Tetragonal ScInSe3 from first principles

This crystal was modelled from ScAlSe3 (I-4m2; itself a randomly generated crystal) by replacing Al by In.

The geometry is from PBEsol (VASP, 450 eV cutoff) under symmetry constraints. Single-point runs followed with MS2 (GPAW). Values from the machine-learned potential PET-MAD-S 1.6 follow a separate relaxation.

Computing times, on virtual CPUs of a shared server
Method | k-points | One run
PBEsol (VASP) | 10×10×10 | not given
MS2 (GPAW) | 10×10×10 | 12 min on 8 CPUs
PET-MAD-S 1.6 | n/a | under 1 s on 1 CPU
One run is the wall time to compute the 5-atom cell from scratch, at fixed geometry with those k-points, plus any analysis of its bands, orbitals and charges, which differs between methods.

A machine-learned potential finds that this structure, once disturbed, distorts and gains at least 12 meV per atom.

Property | PBEsol | PET-MAD-S 1.6 | MS2
Band gap (eV) | 0.00 | n/a | 0.30
Formation energy (eV/atom) | −0.965 | −1.201 | n/a
Volume per atom (Å³) | 25.82 | 26.60 | n/a

It has no band gap in PBEsol. Local-orbital vdW-DF2 in the program SIESTA disagrees on the volume per atom, giving 29.14 Å³.

At 0 K, PET-MAD-S 1.6 finds it unstable, with imaginary vibration at the zone centre (down to 26i cm⁻¹).

The crystal is tetragonal (I-4m2). Its primitive cell in POSCAR format:
ScInSe3
1.0
0 -3.8709 0
-3.8709 0 0
1.9355 -1.9355 -8.6153
In Sc Se
1 1 3
Direct
0.5 0.5 0
0.25 0.25 0.5
0.096 0.404 0.808
0.75 0.75 0.5
0.404 0.096 0.192

Sc has 6 Se at 2.65 to 2.74 Å; In has 4 Se at 2.55 Å.